Relaxed crystal structures

Li2Nb3O3 (I4/mmm), relaxed in r2SCAN:
{"group": "I4/mmm", "cell": {"a": 2.959, "c": 21.107}, "sites": [["Li", "4e", 0, 0, 0.4001], ["Nb", "2a", 0, 0, 0], ["Nb", "4e", 0, 0, 0.1963], ["O", "2b", 0, 0, 0.5], ["O", "4e", 0, 0, 0.0983]]}

Li2Nb3O3 (Cm), relaxed in r2SCAN:
{"group": "Cm", "cell": {"a": 4.989, "b": 3.018, "c": 23.633, "beta": 96.11}, "sites": [["Nb", "2a", 0, 0, 0], ["Nb", "2a", 0.5605, 0, 0.102], ["Nb", "2a", 0.1145, 0, 0.2026], ["Nb", "2a", 0.6592, 0, 0.3053], ["O", "2a", 0.0237, 0, 0.3626], ["Li", "2a", 0.3794, 0, 0.4132], ["O", "2a", 0.7275, 0, 0.4724], ["Nb", "2a", 0.0892, 0, 0.5273], ["O", "2a", 0.7846, 0, 0.5841], ["Li", "2a", 0.4787, 0, 0.6347], ["O", "2a", 0.1919, 0, 0.6938], ["Nb", "2a", 0.8777, 0, 0.7494], ["O", "2a", 0.2394, 0, 0.8126], ["Li", "2a", 0.5949, 0, 0.8453], ["Li", "2a", 0.2845, 0, 0.9103], ["O", "2a", 0.6342, 0, 0.9318]]}

Li2Nb3O3 (R-3m), relaxed in r2SCAN:
{"group": "R-3m", "cell": {"a": 2.956, "c": 71.199}, "sites": [["Li", "6c", 0, 0, 0.3438], ["O", "6c", 0, 0, 0.6861], ["Nb", "6c", 0, 0, 0.041], ["Nb", "6c", 0, 0, 0.4099], ["O", "6c", 0, 0, 0.7618], ["Li", "6c", 0, 0, 0.1125], ["O", "6c", 0, 0, 0.4645], ["Nb", "6c", 0, 0, 0.8159]]}

Li2Nb3O3 (Pmma), relaxed in r2SCAN:
{"group": "Pmma", "cell": {"a": 4.423, "b": 4.531, "c": 8.822}, "sites": [["Nb", "2e", 0.25, 0, 0.9031], ["Nb", "2f", 0.25, 0.5, 0.1178], ["O", "2f", 0.25, 0.5, 0.8751], ["Nb", "2e", 0.25, 0, 0.2819], ["O", "2e", 0.25, 0, 0.6183], ["O", "2f", 0.25, 0.5, 0.3723], ["Li", "4h", 0, 0.2741, 0.5]]}

Li2Nb3O3 (Amm2), relaxed in r2SCAN:
{"group": "Amm2", "cell": {"a": 118.063, "b": 2.995, "c": 5.001}, "sites": [["Nb", "2a", 0, 0, 0], ["Nb", "4c", 0.0202, 0, 0.5], ["Nb", "4c", 0.0404, 0, 0], ["Nb", "4c", 0.0606, 0, 0.5002], ["Nb", "4c", 0.0809, 0, 0.0001], ["Nb", "4c", 0.1011, 0, 0.5007], ["Nb", "4c", 0.1213, 0, 0.0001], ["Nb", "4c", 0.1414, 0, 0.5027], ["Nb", "4c", 0.1619, 0, 0.0123], ["O", "4c", 0.1751, 0, 0.3455], ["Li", "4c", 0.1801, 0, 0.6829], ["Li", "4c", 0.1924, 0, 0.3433], ["O", "4c", 0.1989, 0, 0.6782], ["Li", "4c", 0.2044, 0, 0.0144], ["Li", "4c", 0.2166, 0, 0.6736], ["O", "4c", 0.2226, 0, 0.0119], ["Nb", "4c", 0.2356, 0, 0.3411], ["O", "4c", 0.2469, 0, -0.0003], ["Li", "4c", 0.2578, 0, 0.6731], ["O", "4c", 0.2687, 0, 0.345], ["Nb", "4c", 0.2798, 0, 0.0114], ["O", "4c", 0.2909, 0, 0.345], ["Li", "4c", 0.3018, 0, 0.6725], ["O", "4c", 0.3127, 0, 0.0001], ["Nb", "4c", 0.3239, 0, 0.3337], ["O", "4c", 0.335, 0, 0.0001], ["Li", "4c", 0.3459, 0, 0.6723], ["O", "4c", 0.3568, 0, 0.3444], ["Nb", "4c", 0.3679, 0, 0.0108], ["O", "4c", 0.379, 0, 0.3444], ["Li", "4c", 0.3899, 0, 0.6719], ["O", "4c", 0.4008, 0, -0.0005], ["Nb", "4c", 0.4119, 0, 0.3331], ["O", "4c", 0.4231, 0, -0.0005], ["Li", "4c", 0.4339, 0, 0.6718], ["O", "4c", 0.4448, 0, 0.3441], ["Nb", "4c", 0.456, 0, 0.0104], ["O", "4c", 0.4671, 0, 0.344], ["Li", "4c", 0.478, 0, 0.6717], ["O", "4c", 0.4889, 0, -0.0006], ["Nb", "2b", 0.5, 0, 0.333]]}

Li2Nb3O3 (Amm2), relaxed in r2SCAN:
{"group": "Amm2", "cell": {"a": 127.778, "b": 2.954, "c": 4.989}, "sites": [["Nb", "2a", 0, 0, 0.5], ["Nb", "4c", 0.0189, 0, -0.0001], ["Nb", "4c", 0.0378, 0, 0.4999], ["Nb", "4c", 0.0568, 0, -0.0001], ["Nb", "4c", 0.0757, 0, 0.4998], ["Nb", "4c", 0.0946, 0, -0.0005], ["Nb", "4c", 0.1133, 0, 0.4988], ["Nb", "4c", 0.1322, 0, -0.0007], ["Li", "4c", 0.1525, 0, 0.3746], ["Li", "4c", 0.1731, 0, 0.0329], ["Li", "4c", 0.1944, 0, 0.6796], ["O", "4c", 0.2041, 0, 0.35], ["Nb", "4c", 0.2145, 0, 0.0164], ["O", "4c", 0.2249, 0, 0.3502], ["Li", "4c", 0.2349, 0, 0.6799], ["O", "4c", 0.245, 0, 0.0096], ["Nb", "4c", 0.2553, 0, 0.3433], ["O", "4c", 0.2657, 0, 0.0096], ["Li", "4c", 0.2757, 0, 0.6799], ["O", "4c", 0.2858, 0, 0.3502], ["Nb", "4c", 0.2961, 0, 0.0165], ["O", "4c", 0.3064, 0, 0.3502], ["Li", "4c", 0.3165, 0, 0.6798], ["O", "4c", 0.3266, 0, 0.0095], ["Nb", "4c", 0.3369, 0, 0.3432], ["O", "4c", 0.3472, 0, 0.0095], ["Li", "4c", 0.3573, 0, 0.6798], ["O", "4c", 0.3673, 0, 0.3501], ["Nb", "4c", 0.3777, 0, 0.0164], ["O", "4c", 0.388, 0, 0.35], ["Li", "4c", 0.3981, 0, 0.6797], ["O", "4c", 0.4081, 0, 0.0094], ["Nb", "4c", 0.4184, 0, 0.3431], ["O", "4c", 0.4288, 0, 0.0094], ["Li", "4c", 0.4388, 0, 0.6797], ["O", "4c", 0.4489, 0, 0.35], ["Nb", "4c", 0.4592, 0, 0.0163], ["O", "4c", 0.4696, 0, 0.35], ["Li", "4c", 0.4796, 0, 0.6797], ["O", "4c", 0.4897, 0, 0.0094], ["Nb", "2b", 0.5, 0, 0.343]]}

Li2Nb3O3 (Cm), relaxed in r2SCAN:
{"group": "Cm", "cell": {"a": 4.991, "b": 2.961, "c": 127.529, "beta": 89.78}, "sites": [["Nb", "2a", 0, 0, 0], ["Nb", "2a", 0.4921, 0, 0.0191], ["Nb", "2a", -0.0091, 0, 0.0382], ["Nb", "2a", 0.4887, 0, 0.0571], ["Nb", "2a", -0.013, 0, 0.076], ["Nb", "2a", 0.485, 0, 0.0949], ["Nb", "2a", -0.0171, 0, 0.1138], ["Nb", "2a", 0.4807, 0, 0.1327], ["Nb", "2a", -0.0212, 0, 0.1517], ["Nb", "2a", 0.4767, 0, 0.1706], ["Nb", "2a", -0.0252, 0, 0.1895], ["Nb", "2a", 0.4728, 0, 0.2084], ["Nb", "2a", -0.0288, 0, 0.2273], ["Nb", "2a", 0.469, 0, 0.2462], ["Nb", "2a", -0.031, 0, 0.2652], ["Nb", "2a", 0.4674, 0, 0.2844], ["O", "2a", 0.8008, 0, 0.2954], ["Li", "2a", 0.1335, 0, 0.3032], ["Li", "2a", 0.786, 0, 0.3261], ["Li", "2a", 0.438, 0, 0.3463], ["Li", "2a", 0.0889, 0, 0.3666], ["Li", "2a", 0.7416, 0, 0.387], ["Li", "2a", 0.3943, 0, 0.4079], ["O", "2a", 0.723, 0, 0.4176], ["Nb", "2a", 0.0556, 0, 0.4281], ["O", "2a", 0.7208, 0, 0.4384], ["Li", "2a", 0.391, 0, 0.4486], ["O", "2a", 0.0601, 0, 0.4586], ["Nb", "2a", 0.7255, 0, 0.4689], ["O", "2a", 0.0582, 0, 0.4793], ["Li", "2a", 0.3861, 0, 0.4895], ["O", "2a", 0.7151, 0, 0.4994], ["Nb", "2a", 0.0477, 0, 0.5098], ["O", "2a", 0.713, 0, 0.5201], ["Li", "2a", 0.3832, 0, 0.5303], ["O", "2a", 0.0523, 0, 0.5403], ["Nb", "2a", 0.7177, 0, 0.5506], ["O", "2a", 0.0503, 0, 0.5609], ["Li", "2a", 0.3781, 0, 0.5711], ["O", "2a", 0.7071, 0, 0.5811], ["Nb", "2a", 0.0396, 0, 0.5915], ["O", "2a", 0.7049, 0, 0.6018], ["Li", "2a", 0.3751, 0, 0.612], ["O", "2a", 0.0441, 0, 0.622], ["Nb", "2a", 0.7095, 0, 0.6323], ["O", "2a", 0.0421, 0, 0.6426], ["Li", "2a", 0.37, 0, 0.6528], ["O", "2a", 0.699, 0, 0.6628], ["Nb", "2a", 0.0315, 0, 0.6732], ["O", "2a", 0.6969, 0, 0.6835], ["Li", "2a", 0.367, 0, 0.6937], ["O", "2a", 0.0362, 0, 0.7036], ["Nb", "2a", 0.7015, 0, 0.714], ["O", "2a", 0.0342, 0, 0.7243], ["Li", "2a", 0.3621, 0, 0.7345], ["O", "2a", 0.691, 0, 0.7445], ["Nb", "2a", 0.0235, 0, 0.7549], ["O", "2a", 0.6888, 0, 0.7652], ["Li", "2a", 0.3589, 0, 0.7754], ["O", "2a", 0.028, 0, 0.7853], ["Nb", "2a", 0.6934, 0, 0.7957], ["O", "2a", 0.026, 0, 0.806], ["Li", "2a", 0.3538, 0, 0.8162], ["O", "2a", 0.6828, 0, 0.8262], ["Nb", "2a", 0.0154, 0, 0.8365], ["O", "2a", 0.6807, 0, 0.8469], ["Li", "2a", 0.3509, 0, 0.857], ["O", "2a", 0.02, 0, 0.867], ["Nb", "2a", 0.6854, 0, 0.8774], ["O", "2a", 0.0181, 0, 0.8877], ["Li", "2a", 0.346, 0, 0.8979], ["O", "2a", 0.6749, 0, 0.9079], ["Nb", "2a", 0.0075, 0, 0.9182], ["O", "2a", 0.6728, 0, 0.9285], ["Li", "2a", 0.3431, 0, 0.9387], ["O", "2a", 0.012, 0, 0.9487], ["Nb", "2a", 0.6774, 0, 0.9591], ["O", "2a", 0.0101, 0, 0.9693], ["Li", "2a", 0.3374, 0, 0.9797], ["O", "2a", 0.6659, 0, 0.9895]]}

Li2Nb3O3 (Cm), relaxed in r2SCAN:
{"group": "Cm", "cell": {"a": 5.003, "b": 2.977, "c": 122.597, "beta": 90.02}, "sites": [["Nb", "2a", 0, 0, 0], ["Nb", "2a", 0.5071, 0, 0.0198], ["Nb", "2a", 0.0073, 0, 0.0395], ["Nb", "2a", 0.508, 0, 0.0591], ["Nb", "2a", 0.0081, 0, 0.0787], ["Nb", "2a", 0.5082, 0, 0.0982], ["Nb", "2a", 0.0084, 0, 0.1178], ["Nb", "2a", 0.5085, 0, 0.1374], ["Nb", "2a", 0.0084, 0, 0.157], ["Nb", "2a", 0.5085, 0, 0.1765], ["Nb", "2a", 0.0086, 0, 0.1961], ["Nb", "2a", 0.5091, 0, 0.2157], ["Nb", "2a", 0.0094, 0, 0.2353], ["Nb", "2a", 0.5102, 0, 0.2548], ["Nb", "2a", 0.01, 0, 0.2744], ["Nb", "2a", 0.512, 0, 0.294], ["Nb", "2a", 0.0169, 0, 0.3138], ["O", "2a", 0.3513, 0, 0.3258], ["Li", "2a", 0.6872, 0, 0.3323], ["Li", "2a", 0.3486, 0, 0.3441], ["O", "2a", 0.685, 0, 0.3487], ["Li", "2a", 0.0187, 0, 0.3557], ["Li", "2a", 0.6805, 0, 0.3674], ["O", "2a", 0.017, 0, 0.3719], ["Li", "2a", 0.3497, 0, 0.3792], ["Li", "2a", 0.0033, 0, 0.4056], ["Li", "2a", 0.6569, 0, 0.4273], ["O", "2a", -0.0143, 0, 0.4373], ["Nb", "2a", 0.3194, 0, 0.4482], ["O", "2a", -0.0143, 0, 0.4589], ["Li", "2a", 0.6576, 0, 0.4695], ["O", "2a", 0.3285, 0, 0.4799], ["Nb", "2a", -0.005, 0, 0.4907], ["O", "2a", 0.3288, 0, 0.5014], ["Li", "2a", 0.6571, 0, 0.512], ["O", "2a", -0.0133, 0, 0.5223], ["Nb", "2a", 0.3203, 0, 0.5331], ["O", "2a", -0.0132, 0, 0.5438], ["Li", "2a", 0.659, 0, 0.5544], ["O", "2a", 0.3296, 0, 0.5648], ["Nb", "2a", -0.0038, 0, 0.5755], ["O", "2a", 0.3299, 0, 0.5862], ["Li", "2a", 0.6581, 0, 0.5969], ["O", "2a", -0.0124, 0, 0.6072], ["Nb", "2a", 0.3213, 0, 0.618], ["O", "2a", -0.0122, 0, 0.6287], ["Li", "2a", 0.6597, 0, 0.6393], ["O", "2a", 0.3305, 0, 0.6497], ["Nb", "2a", -0.0029, 0, 0.6604], ["O", "2a", 0.3308, 0, 0.6711], ["Li", "2a", 0.6591, 0, 0.6817], ["O", "2a", -0.0113, 0, 0.6921], ["Nb", "2a", 0.3224, 0, 0.7028], ["O", "2a", -0.0112, 0, 0.7136], ["Li", "2a", 0.6609, 0, 0.7242], ["O", "2a", 0.3316, 0, 0.7345], ["Nb", "2a", -0.0019, 0, 0.7453], ["O", "2a", 0.3319, 0, 0.756], ["Li", "2a", 0.6601, 0, 0.7666], ["O", "2a", -0.0105, 0, 0.777], ["Nb", "2a", 0.3232, 0, 0.7877], ["O", "2a", -0.0103, 0, 0.7984], ["Li", "2a", 0.6615, 0, 0.809], ["O", "2a", 0.3324, 0, 0.8194], ["Nb", "2a", -0.001, 0, 0.8302], ["O", "2a", 0.3327, 0, 0.8409], ["Li", "2a", 0.661, 0, 0.8515], ["O", "2a", -0.0095, 0, 0.8618], ["Nb", "2a", 0.3242, 0, 0.8726], ["O", "2a", -0.0093, 0, 0.8833], ["Li", "2a", 0.6628, 0, 0.8939], ["O", "2a", 0.3334, 0, 0.9043], ["Nb", "2a", 0, 0, 0.915], ["O", "2a", 0.3338, 0, 0.9257], ["Li", "2a", 0.6617, 0, 0.9364], ["O", "2a", -0.0087, 0, 0.9467], ["Nb", "2a", 0.325, 0, 0.9575], ["O", "2a", -0.0086, 0, 0.9681], ["Li", "2a", 0.6641, 0, 0.9789], ["O", "2a", 0.335, 0, 0.9891]]}

Li2Nb3O3 (Cm), relaxed in r2SCAN:
{"group": "Cm", "cell": {"a": 5.012, "b": 2.992, "c": 94.563, "beta": 89.43}, "sites": [["Nb", "2a", 0, 0, 0], ["Nb", "2a", 0.5025, 0, 0.0256], ["Nb", "2a", 0.999, 0, 0.051], ["Nb", "2a", 0.4949, 0, 0.0762], ["Nb", "2a", 0.9904, 0, 0.1014], ["Nb", "2a", 0.485, 0, 0.1266], ["Nb", "2a", 0.9827, 0, 0.1517], ["Nb", "2a", 0.487, 0, 0.1773], ["O", "2a", 0.8179, 0, 0.1935], ["Li", "2a", 0.1533, 0, 0.2003], ["Li", "2a", 0.8114, 0, 0.2155], ["O", "2a", 0.1454, 0, 0.2229], ["Li", "2a", 0.4794, 0, 0.2304], ["Li", "2a", 0.138, 0, 0.245], ["O", "2a", 0.4719, 0, 0.2525], ["Li", "2a", 0.806, 0, 0.26], ["Li", "2a", 0.464, 0, 0.2751], ["O", "2a", 0.7994, 0, 0.282], ["Nb", "2a", 0.13, 0, 0.2982], ["Nb", "2a", 0.6333, 0, 0.3237], ["Nb", "2a", 0.1312, 0, 0.3488], ["Nb", "2a", 0.627, 0, 0.374], ["Nb", "2a", 0.1228, 0, 0.3991], ["Nb", "2a", 0.6168, 0, 0.4245], ["Nb", "2a", 0.1037, 0, 0.4501], ["O", "2a", 0.4361, 0, 0.4642], ["Li", "2a", 0.762, 0, 0.4774], ["O", "2a", 0.0859, 0, 0.4914], ["Nb", "2a", 0.417, 0, 0.5052], ["O", "2a", 0.0809, 0, 0.5191], ["Li", "2a", 0.7496, 0, 0.5326], ["O", "2a", 0.4197, 0, 0.5463], ["Nb", "2a", 0.0834, 0, 0.5602], ["O", "2a", 0.4144, 0, 0.5741], ["Li", "2a", 0.7403, 0, 0.5876], ["O", "2a", 0.0653, 0, 0.6013], ["Nb", "2a", 0.3963, 0, 0.6151], ["O", "2a", 0.0601, 0, 0.629], ["Li", "2a", 0.7294, 0, 0.6426], ["O", "2a", 0.3989, 0, 0.6562], ["Nb", "2a", 0.0627, 0, 0.6701], ["O", "2a", 0.3937, 0, 0.684], ["Li", "2a", 0.7192, 0, 0.6976], ["O", "2a", 0.0447, 0, 0.7112], ["Nb", "2a", 0.3756, 0, 0.7251], ["O", "2a", 0.0394, 0, 0.7389], ["Li", "2a", 0.7089, 0, 0.7526], ["O", "2a", 0.3782, 0, 0.7661], ["Nb", "2a", 0.0421, 0, 0.78], ["O", "2a", 0.373, 0, 0.7939], ["Li", "2a", 0.6984, 0, 0.8075], ["O", "2a", 0.0241, 0, 0.8211], ["Nb", "2a", 0.355, 0, 0.835], ["O", "2a", 0.0188, 0, 0.8489], ["Li", "2a", 0.6886, 0, 0.8625], ["O", "2a", 0.3576, 0, 0.8761], ["Nb", "2a", 0.0215, 0, 0.89], ["O", "2a", 0.3525, 0, 0.9038], ["Li", "2a", 0.6773, 0, 0.9176], ["O", "2a", 0.0034, 0, 0.931], ["Nb", "2a", 0.3343, 0, 0.9449], ["O", "2a", -0.002, 0, 0.9587], ["Li", "2a", 0.6689, 0, 0.9727], ["O", "2a", 0.3382, 0, 0.9859]]}

Li2Nb3O3 (P2/m), relaxed in r2SCAN:
{"group": "P2/m", "cell": {"a": 5.007, "b": 3.017, "c": 23.672, "beta": 92.42}, "sites": [["Li", "1a", 0, 0, 0], ["Li", "1e", 0.5, 0.5, 0], ["O", "2m", 0.3386, 0, 0.0539], ["O", "2n", 0.8364, 0.5, 0.0548], ["Nb", "2m", 0.6818, 0, 0.1105], ["Nb", "2n", 0.1866, 0.5, 0.1093], ["O", "2m", 0.3573, 0, 0.1652], ["O", "2n", 0.8658, 0.5, 0.1677], ["Li", "2m", 0.0361, 0, 0.2011], ["Li", "2m", 0.4122, 0, 0.2502], ["Li", "2n", 0.8545, 0.5, 0.2557], ["O", "2m", 0.049, 0, 0.2813], ["O", "2n", 0.5444, 0.5, 0.2892], ["Nb", "2m", 0.7259, 0, 0.3495], ["Nb", "2n", 0.2228, 0.5, 0.3476], ["Nb", "2m", 0.2418, 0, 0.4499], ["Nb", "2n", 0.7414, 0.5, 0.4505]]}

Li2Nb3O3 (Cm), relaxed in r2SCAN:
{"group": "Cm", "cell": {"a": 5.015, "b": 2.991, "c": 107.258, "beta": 92.16}, "sites": [["Nb", "2a", 0.1667, 0, 0], ["Nb", "2a", 0.6928, 0, 0.0226], ["Nb", "2a", 0.2116, 0, 0.045], ["Nb", "2a", 0.7302, 0, 0.0673], ["Nb", "2a", 0.248, 0, 0.0895], ["Nb", "2a", 0.7659, 0, 0.1118], ["Nb", "2a", 0.2838, 0, 0.1341], ["Nb", "2a", 0.8019, 0, 0.1563], ["Nb", "2a", 0.3197, 0, 0.1786], ["Nb", "2a", 0.8374, 0, 0.2009], ["Nb", "2a", 0.3556, 0, 0.2231], ["Nb", "2a", 0.8735, 0, 0.2454], ["Nb", "2a", 0.3921, 0, 0.2677], ["Nb", "2a", 0.9095, 0, 0.2899], ["Nb", "2a", 0.4288, 0, 0.3122], ["Nb", "2a", 0.9506, 0, 0.3348], ["O", "2a", 0.2959, 0, 0.3484], ["Li", "2a", 0.6379, 0, 0.356], ["Li", "2a", 0.3098, 0, 0.3697], ["O", "2a", 0.6504, 0, 0.3746], ["Li", "2a", 0.9903, 0, 0.3828], ["Li", "2a", 0.6626, 0, 0.3963], ["O", "2a", 1.0032, 0, 0.4013], ["Li", "2a", 0.3431, 0, 0.4095], ["Li", "2a", 1.0148, 0, 0.4231], ["O", "2a", 0.3568, 0, 0.428], ["Li", "2a", 0.697, 0, 0.4369], ["O", "2a", 0.7177, 0, 0.4553], ["Nb", "2a", 0.0611, 0, 0.4665], ["O", "2a", 0.738, 0, 0.4788], ["Li", "2a", 0.4176, 0, 0.4905], ["O", "2a", 0.1015, 0, 0.5029], ["Nb", "2a", 0.7776, 0, 0.515], ["O", "2a", 0.1209, 0, 0.5273], ["Li", "2a", 0.4592, 0, 0.5392], ["O", "2a", 0.7965, 0, 0.5513], ["Nb", "2a", 0.1399, 0, 0.5635], ["O", "2a", 0.8163, 0, 0.5758], ["Li", "2a", 0.4974, 0, 0.5877], ["O", "2a", 0.1792, 0, 0.5998], ["Nb", "2a", 0.8555, 0, 0.612], ["O", "2a", 0.1989, 0, 0.6242], ["Li", "2a", 0.5368, 0, 0.6362], ["O", "2a", 0.8745, 0, 0.6482], ["Nb", "2a", 0.2179, 0, 0.6605], ["O", "2a", -0.1058, 0, 0.6727], ["Li", "2a", 0.5756, 0, 0.6847], ["O", "2a", 0.2572, 0, 0.6967], ["Nb", "2a", -0.0666, 0, 0.709], ["O", "2a", 0.2769, 0, 0.7212], ["Li", "2a", 0.6146, 0, 0.7332], ["O", "2a", -0.0476, 0, 0.7452], ["Nb", "2a", 0.2958, 0, 0.7575], ["O", "2a", -0.0279, 0, 0.7697], ["Li", "2a", 0.6537, 0, 0.7817], ["O", "2a", 0.3351, 0, 0.7937], ["Nb", "2a", 0.0114, 0, 0.806], ["O", "2a", 0.3548, 0, 0.8182], ["Li", "2a", 0.6925, 0, 0.8302], ["O", "2a", 0.0304, 0, 0.8422], ["Nb", "2a", 0.3738, 0, 0.8544], ["O", "2a", 0.0501, 0, 0.8667], ["Li", "2a", 0.7319, 0, 0.8787], ["O", "2a", 0.413, 0, 0.8907], ["Nb", "2a", 0.0894, 0, 0.9029], ["O", "2a", 0.4328, 0, 0.9152], ["Li", "2a", 0.7701, 0, 0.9273], ["O", "2a", 0.1083, 0, 0.9392], ["Nb", "2a", 0.4517, 0, 0.9514], ["O", "2a", 0.1278, 0, 0.9636], ["Li", "2a", 0.8112, 0, 0.976], ["O", "2a", 0.492, 0, 0.9876]]}

Li2Nb3O3 (C2/m), relaxed in r2SCAN:
{"group": "C2/m", "cell": {"a": 4.99, "b": 2.963, "c": 51.598, "beta": 91.42}, "sites": [["Li", "4i", 0.0503, 0, 0.4294], ["Li", "4i", 0.3178, 0, 0.6309], ["Li", "4i", 0.3379, 0, 0.7318], ["Li", "4i", 0.37, 0, 0.833], ["Nb", "4i", 0.0161, 0, 0.781], ["Nb", "4i", 0.2334, 0, 0.9297], ["Nb", "4i", 0.2558, 0, 0.0234], ["Nb", "4i", 0.2718, 0, 0.5238], ["Nb", "4i", 0.2833, 0, 0.1176], ["Nb", "4i", 0.3342, 0, 0.3202], ["O", "4i", -0.0061, 0, 0.2949], ["O", "4i", 0.0075, 0, 0.3463], ["O", "4i", 0.0447, 0, 0.8561], ["O", "4i", 0.3113, 0, 0.1938], ["O", "4i", 0.3239, 0, 0.245], ["O", "4i", 0.3885, 0, 0.4489]]}

Li2Nb3O3 (R-3m), relaxed in r2SCAN:
{"group": "R-3m", "cell": {"a": 2.945, "c": 77.798}, "sites": [["Li", "6c", 0, 0, 0.3543], ["O", "6c", 0, 0, 0.7005], ["Nb", "6c", 0, 0, 0.0517], ["Nb", "6c", 0, 0, 0.4174], ["O", "6c", 0, 0, 0.7677], ["Li", "6c", 0, 0, 0.1172], ["O", "6c", 0, 0, 0.4672], ["Nb", "6c", 0, 0, 0.8174]]}

Li2Nb3O3 (C2/m), relaxed in r2SCAN:
{"group": "C2/m", "cell": {"a": 4.994, "b": 2.998, "c": 25.883, "beta": 91.71}, "sites": [["Li", "4i", 0.3353, 0, 0.0658], ["O", "4i", 0.6746, 0, 0.1035], ["Nb", "4i", 0.0158, 0, 0.1579], ["Nb", "4i", 0.5357, 0, 0.2512], ["O", "4i", 0.2098, 0, 0.3022], ["Li", "4i", 0.8924, 0, 0.3522], ["O", "4i", 0.5728, 0, 0.4016], ["Nb", "4i", 0.2472, 0, 0.453]]}
